Relaxed point defects in MgTiO3 (R-3)

Each is one defect in a periodic cell, named by the atoms that it adds and removes. Nearby atoms may have rearranged, and its site needn't be the most stable one. Unless it was free, the lattice is the bulk crystal's, which may come from another functional.

N in place of one O atom (Mg16NO47Ti16, charge +3), loosely relaxed in r2SCAN:
80
Lattice="-5.0537 -8.7533 0 -10.1075 0 0 -5.0537 -2.9178 -9.2528" pbc="T T T"
Ti -12.813 -4.381 -9.094
Ti -15.108 -8.792 -8.968
Ti -7.518 -4.328 -8.976
Ti -10.175 -8.712 -8.932
O -9.068 -10.099 -8.188
O -14.484 -7.228 -8.15
O -9.395 -7.175 -8.172
O -6.596 -5.789 -8.179
O -9.207 -4.572 -8.181
O -14.112 -10.104 -8.127
O -16.828 -9.042 -8.128
O -11.789 -8.879 -8.099
O -14.361 -4.522 -8.135
O -6.874 -2.819 -8.129
O -11.738 -5.525 -7.739
O -11.813 -3.251 -7.64
Mg -7.553 -7.353 -7.252
Mg -9.896 -2.894 -7.27
Mg -5.038 -2.866 -7.227
Mg -12.706 -7.316 -7.132
N -11.638 -4.408 -6.783
Mg -9.966 -5.951 -6.678
Mg -12.613 -10.212 -6.593
Mg -15.224 -5.812 -6.649
Mg -17.649 -10.223 -6.549
O -16.141 -7.408 -5.771
O -5.935 -4.184 -5.754
O -15.786 -10.337 -5.681
O -10.813 -10.27 -5.719
O -13.448 -8.615 -5.677
O -8.422 -8.583 -5.737
O -11.085 -7.351 -5.72
O -13.463 -5.992 -5.68
O -8.235 -5.941 -5.741
O -8.638 -3.052 -5.715
O -13.681 -2.957 -5.728
Ti -12.811 -4.424 -4.965
Ti -15.165 -8.705 -4.92
Ti -10.099 -8.724 -4.917
Ti -7.562 -4.411 -4.904
Ti -12.636 -7.317 -4.286
Ti -7.584 -7.307 -4.314
Ti -5.085 -2.864 -4.333
Ti -9.989 -2.792 -4.215
O -11.753 -3.114 -3.678
O -11.899 -5.707 -3.623
O -4.093 -4.298 -3.566
O -6.562 -8.672 -3.52
O -11.621 -8.639 -3.465
O -14.312 -7.473 -3.469
O -9.243 -7.467 -3.501
O -6.885 -5.756 -3.513
O -9.13 -4.304 -3.515
O -6.75 -3.088 -3.501
O -4.371 -1.368 -3.494
O -9.339 -1.35 -3.38
Mg -2.506 -1.46 -2.682
Mg -10.109 -5.846 -2.639
Mg -5.068 -5.816 -2.626
Mg -7.475 -1.449 -2.626
Mg -12.584 -4.338 -2.141
Mg -15.153 -8.728 -1.983
Mg -10.084 -8.746 -1.99
Mg -7.578 -4.386 -2.019
O -13.6 -5.813 -1.195
O -3.334 -2.744 -1.215
O -8.236 -8.829 -1.105
O -10.949 -7.136 -1.085
O -5.87 -7.09 -1.087
O -8.57 -5.926 -1.107
O -10.817 -4.48 -1.141
O -5.771 -4.426 -1.051
O -11.079 -1.564 -1.128
O -13.291 -8.794 -0.988
O -8.386 -2.774 -1.031
O -6.037 -1.541 -1.036
Ti -4.916 -2.883 -0.361
Ti -7.562 -7.285 -0.311
Ti -12.683 -7.076 -0.347
Ti -10.198 -2.984 -0.279

N in place of one O atom (Mg16NO47Ti16, charge +2, atomic moments summing to 0.7 μB), loosely relaxed in r2SCAN:
80
Lattice="-5.0537 -8.7533 0 -10.1075 0 0 -5.0537 -2.9178 -9.2528" pbc="T T T"
Ti -15.147 -8.726 -8.951
Ti -10.088 -8.765 -8.942
Ti -12.593 -4.374 -8.911
Ti -7.547 -4.368 -8.94
O -14.445 -7.194 -8.158
O -9.355 -7.233 -8.157
O -6.564 -5.751 -8.169
O -14.295 -4.543 -8.16
O -14.129 -10.072 -8.145
O -9.095 -10.138 -8.131
O -16.815 -8.933 -8.13
O -11.765 -8.903 -8.144
O -11.605 -5.753 -8.102
O -9.24 -4.546 -8.116
O -11.89 -2.879 -8.06
O -6.878 -2.82 -8.137
Mg -7.523 -7.3 -7.267
Mg -10.006 -2.854 -7.324
Mg -5.038 -2.919 -7.266
Mg -12.627 -7.287 -7.244
Mg -10.026 -5.98 -6.7
Mg -15.121 -5.82 -6.699
Mg -17.698 -10.212 -6.648
Mg -12.619 -10.186 -6.645
O -16.121 -7.339 -5.764
O -8.195 -5.958 -5.806
O -5.902 -4.213 -5.787
O -15.889 -10.304 -5.719
O -10.8 -10.314 -5.718
O -13.486 -8.561 -5.743
O -8.423 -8.585 -5.726
O -11.104 -7.419 -5.733
O -13.293 -5.877 -5.742
O -13.619 -3.009 -5.715
O -8.609 -2.967 -5.726
N -10.564 -4.583 -5.217
Ti -7.549 -4.382 -5.038
Ti -10.095 -8.746 -4.915
Ti -15.146 -8.616 -4.917
Ti -12.798 -4.375 -4.78
Ti -12.602 -7.309 -4.325
Ti -7.621 -7.278 -4.332
Ti -5.136 -2.852 -4.326
Ti -10.245 -2.662 -4.322
O -9.72 -4.58 -4.127
O -11.651 -8.665 -3.494
O -6.599 -8.628 -3.53
O -9.281 -7.48 -3.513
O -14.34 -7.439 -3.543
O -7.015 -5.669 -3.519
O -4.123 -4.297 -3.525
O -6.84 -3.112 -3.548
O -11.859 -3.02 -3.482
O -4.399 -1.393 -3.483
O -9.389 -1.32 -3.456
O -12.025 -5.767 -3.448
Mg -10.189 -5.93 -2.559
Mg -5.076 -5.845 -2.602
Mg -7.576 -1.454 -2.57
Mg -2.551 -1.399 -2.573
Mg -10.118 -8.771 -1.979
Mg -15.139 -8.73 -1.981
Mg -12.629 -4.353 -1.941
Mg -7.461 -4.386 -1.9
O -8.564 -5.905 -1.156
O -10.766 -4.456 -1.157
O -8.411 -2.786 -1.157
O -13.303 -8.841 -1.075
O -8.28 -8.818 -1.103
O -10.93 -7.15 -1.083
O -5.894 -7.106 -1.127
O -13.597 -5.941 -1.116
O -5.673 -4.458 -1.111
O -3.356 -2.723 -1.105
O -6.039 -1.563 -1.101
O -11.081 -1.521 -1.118
Ti -12.627 -7.286 -0.294
Ti -7.577 -7.277 -0.317
Ti -10.084 -2.898 -0.338
Ti -5.016 -2.903 -0.289

N in place of one O atom (Mg38NO113Ti38, charge -1), loosely relaxed in r2SCAN:
190
Lattice="-12.6344 1.4589 4.6264 -7.5806 -10.2122 -4.6264 5.0537 -11.6711 4.6264" pbc="T T T"
O -6.742 -11.83 -3.515
O -9.431 -10.144 -3.483
O -6.574 -8.664 -3.504
Mg -7.584 -10.201 -2.615
Mg -7.586 -13.125 -2.026
Mg -10.125 -8.747 -2.026
Mg -5.057 -8.749 -2.027
O -5.9 -15.88 -1.117
O -8.57 -14.666 -1.113
O -3.519 -14.666 -1.098
O -10.809 -13.202 -1.117
O -5.757 -13.2 -1.118
O -13.483 -11.505 -1.105
O -8.428 -11.501 -1.111
O -3.371 -11.502 -1.11
O -11.101 -10.292 -1.104
O -6.042 -10.292 -1.111
O -13.345 -8.832 -1.097
O -8.286 -8.831 -1.113
O -3.228 -8.831 -1.113
O -10.956 -7.121 -1.1
O -5.908 -7.125 -1.118
O -8.571 -5.913 -1.108
O -3.52 -5.922 -1.119
O -5.76 -4.457 -1.113
Ti -7.58 -16.05 -0.31
Ti -2.514 -16.078 -0.297
Ti -15.169 -11.667 -0.304
Ti -10.111 -11.666 -0.308
Ti -5.057 -11.67 -0.309
Ti -12.639 -7.291 -0.303
Ti -7.588 -7.29 -0.314
Ti -2.532 -7.289 -0.31
Ti -5.058 -2.917 -0.311
Ti -2.583 -19.028 0.259
Ti -10.104 -14.583 0.303
Ti -5.046 -14.589 0.303
Ti -17.691 -10.2 0.309
Ti -12.639 -10.209 0.313
Ti -7.582 -10.207 0.304
Ti -2.527 -10.206 0.31
Ti -10.113 -5.831 0.311
Ti -5.06 -5.832 0.298
Ti -2.545 -1.437 0.303
O -4.236 -19.13 1.143
O -6.89 -17.414 1.118
O -1.841 -17.383 1.087
O -9.127 -15.954 1.115
O -4.078 -15.957 1.122
O -11.791 -14.745 1.106
O -6.737 -14.746 1.111
O -1.676 -14.727 1.12
O -14.467 -13.048 1.114
O -9.41 -13.042 1.111
O -4.36 -13.04 1.115
O -16.706 -11.584 1.112
O -11.651 -11.583 1.117
O -6.598 -11.579 1.114
O -1.542 -11.578 1.116
O -14.32 -10.379 1.121
O -9.265 -10.373 1.114
O -4.211 -10.372 1.113
O -16.983 -8.676 1.119
O -11.941 -8.67 1.12
O -6.886 -8.666 1.111
O -1.831 -8.666 1.114
O -14.177 -7.203 1.119
O -9.126 -7.205 1.116
O -4.073 -7.205 1.109
O -16.837 -5.995 1.119
O -11.794 -5.995 1.12
O -6.741 -5.998 1.111
O -1.69 -5.994 1.109
O -9.417 -4.29 1.118
O -4.364 -4.297 1.112
O 0.697 -4.296 1.116
O -6.606 -2.83 1.114
O -1.543 -2.83 1.105
O -4.222 -1.631 1.119
O -6.644 -20.328 1.171
Mg -10.106 -17.508 2.017
Mg -5.06 -17.501 2.023
Mg -0.031 -17.503 1.997
Mg -17.686 -13.13 2.028
Mg -12.636 -13.125 2.023
Mg -7.579 -13.127 2.018
Mg -2.53 -13.12 2.024
Mg -15.162 -8.751 2.024
Mg -10.11 -8.748 2.021
Mg -5.056 -8.749 2.017
Mg -0.001 -8.746 2.035
Mg -12.639 -4.369 2.023
Mg -7.586 -4.372 2.02
Mg -2.528 -4.366 2.015
Mg -5.066 -0.004 2.031
Mg -10.112 -20.414 2.605
Mg -12.624 -16.029 2.6
Mg -7.581 -16.041 2.6
Mg -2.529 -16.049 2.59
Mg -15.169 -11.676 2.615
Mg -10.106 -11.665 2.604
Mg -5.052 -11.667 2.604
Mg 0.009 -11.668 2.615
Mg -12.639 -7.29 2.607
Mg -7.582 -7.288 2.601
Mg -2.532 -7.287 2.602
Mg 2.52 -7.309 2.612
Mg -15.169 -2.92 2.601
Mg -10.114 -2.91 2.607
Mg -5.059 -2.914 2.603
O -10.943 -18.792 3.519
O -13.567 -17.566 3.505
O -8.561 -17.588 3.513
O -15.86 -16.092 3.477
O -10.797 -16.121 3.508
O -5.757 -16.124 3.519
O -13.471 -14.404 3.506
O -8.424 -14.417 3.512
O -3.376 -14.42 3.513
O 1.67 -14.44 3.51
O -11.087 -13.206 3.509
O -6.039 -13.21 3.513
O -0.99 -13.21 3.516
O 1.82 -11.792 3.519
O -13.331 -11.742 3.511
O -8.275 -11.749 3.506
O -3.227 -11.747 3.517
O -10.954 -10.038 3.509
O -5.898 -10.042 3.503
O -0.849 -10.048 3.513
O -13.622 -8.833 3.515
O -8.566 -8.833 3.504
O -3.516 -8.835 3.505
O 1.502 -8.815 3.52
O -10.809 -7.371 3.506
O -5.752 -7.368 3.504
O -0.716 -7.358 3.511
O -13.484 -5.666 3.511
O -8.428 -5.664 3.507
O -3.375 -5.66 3.507
O -11.099 -4.455 3.511
O -6.043 -4.455 3.508
O -13.337 -2.998 3.511
O -8.282 -2.994 3.512
O -10.957 -1.289 3.514
O -8.566 -0.082 3.512
Ti -12.643 -18.944 4.317
Ti -10.11 -14.581 4.317
Ti -5.055 -14.583 4.319
Ti -12.633 -10.207 4.322
Ti -7.581 -10.204 4.313
Ti -2.523 -10.201 4.323
Ti 2.567 -10.205 4.305
Ti -10.111 -5.833 4.316
Ti -5.056 -5.829 4.313
Ti -12.647 -1.453 4.319
Ti -10.111 -17.503 4.933
Ti -12.641 -13.124 4.935
Ti -7.584 -13.123 4.934
Ti -2.531 -13.123 4.934
Ti 0.024 -8.768 4.944
Ti -10.107 -8.749 4.933
Ti -5.051 -8.748 4.927
Ti -12.637 -4.371 4.935
Ti -7.584 -4.374 4.933
O -9.41 -15.96 5.737
O -11.652 -14.501 5.734
O -6.6 -14.497 5.74
O -9.265 -13.29 5.74
O -4.215 -13.291 5.74
O -11.936 -11.58 5.734
O -6.884 -11.583 5.736
O -1.837 -11.589 5.746
O -9.127 -10.134 5.716
O -4.077 -10.121 5.74
O -11.786 -8.913 5.742
O -6.733 -8.915 5.719
O -1.697 -8.918 5.73
O -9.411 -7.202 5.719
O -4.352 -7.205 5.728
O -11.654 -5.748 5.733
O -6.593 -5.745 5.733
O -9.268 -4.536 5.73
Mg -7.574 -7.29 6.646
Mg -10.113 -11.663 6.657
Mg -5.058 -11.665 6.651
Mg -7.582 -10.203 7.237
O -8.569 -11.761 8.132
O -5.741 -10.289 8.139
N -8.428 -8.546 8.167

N in place of one O atom (Mg38NO113Ti38, charge +1), loosely relaxed in r2SCAN:
190
Lattice="-12.6344 1.4589 4.6264 -7.5806 -10.2122 -4.6264 5.0537 -11.6711 4.6264" pbc="T T T"
O -6.759 -11.857 -3.525
O -9.53 -10.179 -3.435
Mg -7.683 -10.287 -2.619
Mg -7.594 -13.152 -2.018
Mg -10.143 -8.73 -1.973
Mg -4.954 -8.763 -1.916
O -6.06 -10.285 -1.159
O -8.274 -8.835 -1.164
O -5.925 -7.165 -1.165
O -5.906 -15.874 -1.105
O -8.578 -14.683 -1.109
O -3.518 -14.643 -1.132
O -10.819 -13.214 -1.112
O -5.764 -13.208 -1.118
O -13.487 -11.506 -1.11
O -8.44 -11.521 -1.11
O -3.388 -11.486 -1.136
O -11.114 -10.293 -1.093
O -13.342 -8.83 -1.108
O -3.175 -8.837 -1.11
O -10.988 -7.112 -1.089
O -8.586 -5.912 -1.102
O -3.524 -5.944 -1.126
O -5.759 -4.473 -1.114
Ti -7.589 -16.046 -0.3
Ti -2.511 -15.939 -0.298
Ti -15.174 -11.668 -0.314
Ti -10.128 -11.676 -0.304
Ti -5.068 -11.659 -0.327
Ti -12.665 -7.291 -0.289
Ti -7.599 -7.294 -0.323
Ti -2.512 -7.285 -0.287
Ti -5.072 -2.926 -0.308
Ti -2.712 -18.745 0.29
Ti -10.118 -14.587 0.31
Ti -5.084 -14.575 0.31
Ti -17.722 -10.203 0.279
Ti -12.646 -10.206 0.313
Ti -7.598 -10.212 0.294
Ti -2.519 -10.213 0.31
Ti -10.129 -5.839 0.328
Ti -5.06 -5.839 0.299
Ti -2.548 -1.5 0.312
O -2.177 -20.612 0.444
O -6.608 -20.345 1.128
O -6.914 -17.417 1.127
O -1.813 -17.367 1.137
O -9.135 -15.96 1.118
O -4.079 -15.941 1.108
O -11.797 -14.748 1.112
O -6.752 -14.75 1.121
O -1.697 -14.733 1.089
O -14.477 -13.04 1.113
O -9.422 -13.045 1.115
O -4.367 -13.035 1.097
O -16.718 -11.559 1.103
O -11.657 -11.578 1.12
O -6.604 -11.578 1.095
O -1.541 -11.588 1.113
O -14.338 -10.365 1.109
O -9.271 -10.37 1.105
O -4.219 -10.372 1.089
O -11.959 -8.667 1.129
O -6.894 -8.674 1.093
O -1.826 -8.679 1.123
O -17.141 -8.604 1.118
O -14.224 -7.206 1.115
O -9.137 -7.223 1.107
O -4.075 -7.219 1.1
O -16.956 -6.046 1.086
O -11.813 -6.005 1.134
O -6.744 -6.015 1.093
O -1.684 -6.013 1.12
O -9.423 -4.301 1.12
O -4.368 -4.318 1.113
O 0.694 -4.311 1.118
O -1.553 -2.858 1.122
O -6.611 -2.847 1.106
O -4.239 -1.656 1.11
O -4.291 -19.053 1.179
Mg -10.116 -17.505 2.012
Mg -0.007 -17.506 2.015
Mg -17.69 -13.119 2.01
Mg -12.644 -13.116 2.009
Mg -7.593 -13.12 2.02
Mg -2.542 -13.12 2.016
Mg -15.194 -8.755 2.004
Mg -10.119 -8.757 2.036
Mg -5.063 -8.755 2.01
Mg 0.007 -8.772 2.027
Mg -12.649 -4.382 2.028
Mg -7.59 -4.389 2.017
Mg -2.541 -4.392 2.028
Mg -5.058 -0.019 2.027
Mg -5.106 -17.451 2.063
Mg -10.103 -20.436 2.587
Mg -12.622 -16.015 2.594
Mg -7.613 -16.044 2.62
Mg -2.536 -16.042 2.618
Mg -10.111 -11.668 2.606
Mg -5.061 -11.671 2.591
Mg -0.002 -11.678 2.608
Mg -15.159 -11.643 2.59
Mg -12.639 -7.299 2.621
Mg -7.587 -7.303 2.598
Mg -2.528 -7.303 2.611
Mg 2.506 -7.294 2.604
Mg -15.171 -2.923 2.615
Mg -10.114 -2.928 2.606
Mg -5.07 -2.924 2.607
O -10.969 -18.806 3.476
O -8.609 -17.587 3.537
O -13.591 -17.522 3.502
O -15.898 -16.108 3.524
O -10.816 -16.13 3.523
O -5.781 -16.126 3.528
O -13.491 -14.397 3.5
O -8.44 -14.422 3.518
O -3.385 -14.423 3.504
O 1.665 -14.437 3.514
O -11.101 -13.215 3.516
O -6.047 -13.219 3.507
O -0.997 -13.227 3.503
O -8.285 -11.753 3.514
O -3.23 -11.756 3.501
O 1.828 -11.767 3.516
O -13.329 -11.741 3.512
O -10.941 -10.05 3.525
O -5.9 -10.048 3.498
O -0.837 -10.05 3.515
O 1.576 -8.866 3.529
O -13.62 -8.844 3.514
O -8.565 -8.842 3.523
O -3.511 -8.846 3.499
O -10.798 -7.382 3.54
O -5.755 -7.379 3.503
O -0.686 -7.386 3.516
O -13.472 -5.676 3.525
O -8.426 -5.68 3.517
O -3.376 -5.675 3.513
O -11.089 -4.475 3.525
O -6.049 -4.466 3.506
O -13.34 -3.026 3.517
O -8.287 -3.002 3.514
O -10.963 -1.302 3.51
O -8.56 -0.081 3.509
Ti -12.645 -18.946 4.216
Ti -10.118 -14.587 4.327
Ti -5.063 -14.587 4.32
Ti -12.627 -10.201 4.318
Ti -7.573 -10.216 4.312
Ti -2.529 -10.222 4.305
Ti -10.1 -5.838 4.33
Ti -5.062 -5.84 4.31
Ti -12.643 -1.486 4.32
Ti 2.47 -10.263 4.411
Ti -10.15 -17.504 4.939
Ti -12.612 -13.111 4.926
Ti -7.587 -13.141 4.931
Ti -2.529 -13.139 4.927
Ti -5.045 -8.756 4.917
Ti -0.015 -8.739 4.93
Ti -12.627 -4.393 4.942
Ti -7.583 -4.369 4.93
Ti -10.09 -8.757 4.96
O -11.659 -14.498 5.739
O -6.607 -14.511 5.742
O -9.269 -13.309 5.745
O -4.212 -13.31 5.733
O -11.932 -11.591 5.746
O -6.87 -11.607 5.724
O -1.829 -11.599 5.73
O -4.055 -10.132 5.715
O -11.783 -8.928 5.747
O -6.721 -8.933 5.735
O -1.682 -8.92 5.738
O -4.359 -7.213 5.726
O -6.59 -5.738 5.738
O -9.263 -4.547 5.746
O -9.446 -15.986 5.755
O -9.103 -10.125 5.775
O -9.373 -7.244 5.796
O -11.642 -5.767 5.753
Mg -5.029 -11.686 6.62
Mg -7.502 -7.295 6.645
Mg -10.107 -11.677 6.656
Mg -7.537 -10.309 7.207
O -8.584 -11.8 8.144
O -5.689 -10.33 8.062
N -8.182 -8.806 8.529

N in place of one O atom (Mg38NO113Ti38, atomic moments summing to 0.7 μB), relaxed in r2SCAN:
190
Lattice="-12.6344 1.4589 4.6264 -7.5806 -10.2122 -4.6264 5.0537 -11.6711 4.6264" pbc="T T T"
O -6.745 -11.836 -3.521
O -9.425 -10.131 -3.517
O -6.629 -8.673 -3.541
Mg -7.593 -10.214 -2.612
Mg -7.584 -13.128 -2.028
Mg -5.062 -8.752 -2.035
Mg -10.117 -8.741 -2.001
O -5.903 -15.883 -1.119
O -8.568 -14.671 -1.119
O -3.515 -14.674 -1.117
O -10.808 -13.209 -1.12
O -5.755 -13.21 -1.121
O -13.484 -11.505 -1.114
O -8.432 -11.502 -1.121
O -3.376 -11.502 -1.119
O -11.099 -10.293 -1.116
O -6.047 -10.295 -1.125
O -13.342 -8.832 -1.109
O -8.282 -8.832 -1.115
O -3.23 -8.832 -1.118
O -10.964 -7.12 -1.1
O -5.908 -7.127 -1.126
O -8.572 -5.913 -1.107
O -3.518 -5.922 -1.121
O -5.757 -4.457 -1.119
Ti -2.523 -16.052 -0.309
Ti -7.582 -16.04 -0.312
Ti -15.17 -11.667 -0.312
Ti -10.112 -11.669 -0.314
Ti -5.06 -11.669 -0.319
Ti -12.646 -7.29 -0.302
Ti -7.587 -7.29 -0.312
Ti -2.532 -7.294 -0.314
Ti -5.063 -2.919 -0.312
Ti -2.587 -18.958 0.322
Ti -10.109 -14.584 0.302
Ti -5.053 -14.589 0.301
Ti -17.696 -10.201 0.3
Ti -12.64 -10.208 0.308
Ti -7.585 -10.208 0.302
Ti -2.53 -10.21 0.302
Ti -10.116 -5.835 0.314
Ti -5.059 -5.835 0.299
Ti -2.538 -1.471 0.299
O -6.629 -20.329 1.142
O -6.898 -17.42 1.115
O -1.835 -17.392 1.101
O -9.128 -15.96 1.109
O -4.078 -15.962 1.111
O -6.739 -14.754 1.108
O -11.79 -14.747 1.106
O -1.687 -14.741 1.104
O -14.469 -13.044 1.108
O -9.413 -13.045 1.106
O -4.361 -13.046 1.105
O -16.71 -11.58 1.106
O -11.652 -11.582 1.109
O -6.6 -11.584 1.104
O -1.547 -11.582 1.111
O -14.323 -10.376 1.11
O -9.267 -10.375 1.108
O -4.214 -10.378 1.103
O -17.001 -8.668 1.109
O -11.943 -8.671 1.117
O -6.887 -8.67 1.107
O -1.833 -8.671 1.11
O -14.183 -7.204 1.117
O -9.127 -7.208 1.113
O -4.072 -7.207 1.106
O -16.855 -6.002 1.111
O -11.796 -6.001 1.122
O -6.739 -6.001 1.108
O -1.685 -6.002 1.112
O -9.416 -4.294 1.114
O -4.363 -4.297 1.108
O 0.696 -4.298 1.109
O -6.601 -2.832 1.11
O -1.547 -2.836 1.109
O -4.214 -1.628 1.115
O -4.242 -19.116 1.159
Mg -10.116 -17.502 2.023
Mg -5.071 -17.494 2.034
Mg -0.012 -17.501 2.006
Mg -17.688 -13.13 2.016
Mg -12.639 -13.122 2.014
Mg -7.583 -13.129 2.011
Mg -2.535 -13.128 2.013
Mg -10.111 -8.752 2.021
Mg -5.055 -8.752 2.008
Mg -0.004 -8.755 2.019
Mg -15.17 -8.75 2.015
Mg -12.641 -4.376 2.02
Mg -7.585 -4.376 2.016
Mg -2.532 -4.377 2.016
Mg -5.068 -0.006 2.028
Mg -10.116 -20.419 2.606
Mg -12.621 -16.027 2.599
Mg -7.591 -16.042 2.604
Mg -2.531 -16.046 2.596
Mg -15.168 -11.669 2.602
Mg -10.111 -11.668 2.6
Mg -5.057 -11.673 2.593
Mg -0.016 -11.673 2.599
Mg -12.636 -7.293 2.609
Mg -7.582 -7.293 2.599
Mg -2.53 -7.293 2.599
Mg 2.529 -7.299 2.606
Mg -15.164 -2.92 2.601
Mg -10.113 -2.918 2.602
Mg -5.058 -2.917 2.602
O -10.954 -18.795 3.512
O -13.584 -17.557 3.503
O -8.571 -17.589 3.512
O -15.865 -16.133 3.504
O -10.802 -16.122 3.509
O -5.762 -16.127 3.514
O -13.483 -14.41 3.503
O -8.429 -14.417 3.507
O -3.377 -14.423 3.507
O 1.676 -14.432 3.512
O -11.096 -13.212 3.506
O -6.041 -13.218 3.503
O -0.994 -13.218 3.507
O -8.278 -11.753 3.497
O -3.23 -11.754 3.505
O 1.792 -11.775 3.52
O -13.335 -11.743 3.504
O -10.954 -10.043 3.51
O -5.895 -10.045 3.492
O -0.849 -10.043 3.516
O -13.624 -8.836 3.51
O -8.568 -8.837 3.505
O -3.511 -8.84 3.501
O 1.539 -8.843 3.515
O -10.803 -7.375 3.522
O -5.75 -7.371 3.501
O -0.701 -7.375 3.513
O -13.481 -5.669 3.513
O -8.427 -5.671 3.513
O -3.373 -5.666 3.506
O -11.092 -4.466 3.514
O -6.043 -4.459 3.504
O -13.333 -3.004 3.51
O -8.283 -2.998 3.509
O -10.958 -1.291 3.503
O -8.571 -0.083 3.506
Ti -12.655 -18.946 4.294
Ti -10.112 -14.584 4.316
Ti -5.058 -14.588 4.314
Ti -12.637 -10.209 4.314
Ti -7.577 -10.212 4.292
Ti -2.535 -10.217 4.312
Ti -10.107 -5.834 4.323
Ti -5.055 -5.832 4.309
Ti -12.636 -1.46 4.312
Ti 2.447 -10.235 4.362
Ti -10.118 -17.506 4.934
Ti -12.641 -13.123 4.927
Ti -7.585 -13.134 4.925
Ti -2.531 -13.131 4.929
Ti -10.103 -8.757 4.939
Ti -5.05 -8.751 4.918
Ti -0.026 -8.737 4.939
Ti -12.636 -4.38 4.935
Ti -7.582 -4.37 4.928
O -9.417 -15.965 5.738
O -11.654 -14.497 5.734
O -6.601 -14.504 5.736
O -9.264 -13.295 5.736
O -4.213 -13.298 5.734
O -11.945 -11.586 5.735
O -6.873 -11.593 5.716
O -1.837 -11.59 5.737
O -9.125 -10.148 5.715
O -4.07 -10.125 5.73
O -11.788 -8.92 5.741
O -6.73 -8.923 5.711
O -1.698 -8.914 5.739
O -4.357 -7.209 5.727
O -11.647 -5.755 5.741
O -6.584 -5.736 5.732
O -9.262 -4.547 5.738
O -9.389 -7.231 5.761
Mg -10.121 -11.672 6.646
Mg -5.05 -11.672 6.638
Mg -7.517 -7.282 6.636
Mg -7.573 -10.255 7.174
O -8.576 -11.768 8.128
O -5.757 -10.292 8.12
N -8.418 -8.612 8.174

Bi in place of one Ti atom (BiMg16O48Ti15, charge +1), loosely relaxed in r2SCAN:
80
Lattice="-5.0537 -8.7533 0 -10.1075 0 0 -5.0537 -2.9178 -9.2528" pbc="T T T"
Ti -15.16 -8.754 -8.945
Ti -10.098 -8.754 -8.939
Ti -12.636 -4.384 -8.939
Ti -7.583 -4.37 -8.939
O -9.404 -7.208 -8.156
O -11.648 -5.76 -8.155
O -9.27 -4.538 -8.156
O -14.172 -10.119 -8.134
O -9.116 -10.123 -8.129
O -16.838 -8.926 -8.135
O -11.784 -8.917 -8.134
O -14.474 -7.214 -8.136
O -6.599 -5.746 -8.133
O -14.317 -4.55 -8.132
O -11.938 -2.842 -8.135
O -6.89 -2.832 -8.131
Mg -12.641 -7.295 -7.252
Mg -7.577 -7.298 -7.253
Mg -10.105 -2.912 -7.252
Mg -5.053 -2.917 -7.3
Mg -17.683 -10.208 -6.651
Mg -12.637 -10.21 -6.651
Mg -15.159 -5.839 -6.651
Mg -10.107 -5.835 -6.711
O -10.792 -10.242 -5.75
O -8.405 -8.569 -5.752
O -11.09 -7.349 -5.77
O -13.325 -5.942 -5.752
O -8.303 -5.928 -5.768
O -10.929 -4.226 -5.771
O -5.949 -4.226 -5.753
O -13.582 -3.037 -5.755
O -8.591 -2.992 -5.753
O -15.861 -10.293 -5.728
O -13.474 -8.59 -5.728
O -16.146 -7.373 -5.729
Ti -15.161 -8.75 -4.928
Ti -10.074 -8.623 -4.939
Ti -12.541 -4.467 -4.941
Ti -7.709 -4.41 -4.939
Ti -12.657 -7.332 -4.321
Ti -7.537 -7.299 -4.32
Ti -10.125 -2.881 -4.321
Bi -5.054 -2.92 -4.306
O -11.639 -8.673 -3.527
O -6.577 -8.651 -3.497
O -14.31 -7.483 -3.498
O -9.264 -7.432 -3.544
O -11.91 -5.768 -3.546
O -6.887 -5.743 -3.53
O -4 -4.454 -3.465
O -9.148 -4.306 -3.543
O -11.8 -3.089 -3.531
O -6.907 -3.061 -3.462
O -9.435 -1.371 -3.499
O -4.251 -1.239 -3.466
Mg -5.073 -5.89 -2.567
Mg -10.107 -5.835 -2.593
Mg -7.62 -1.415 -2.567
Mg -2.471 -1.447 -2.567
Mg -15.16 -8.752 -1.99
Mg -10.095 -8.745 -1.996
Mg -12.632 -4.388 -1.996
Mg -7.591 -4.369 -1.995
O -13.334 -8.835 -1.103
O -8.266 -8.821 -1.098
O -10.949 -7.127 -1.117
O -5.893 -7.13 -1.103
O -13.614 -5.933 -1.099
O -8.566 -5.916 -1.118
O -10.804 -4.459 -1.117
O -5.744 -4.455 -1.132
O -8.44 -2.748 -1.099
O -3.374 -2.747 -1.133
O -11.093 -1.537 -1.104
O -6.04 -1.547 -1.133
Ti -12.626 -7.295 -0.3
Ti -7.581 -7.283 -0.299
Ti -10.114 -2.92 -0.299
Ti -5.053 -2.915 -0.325
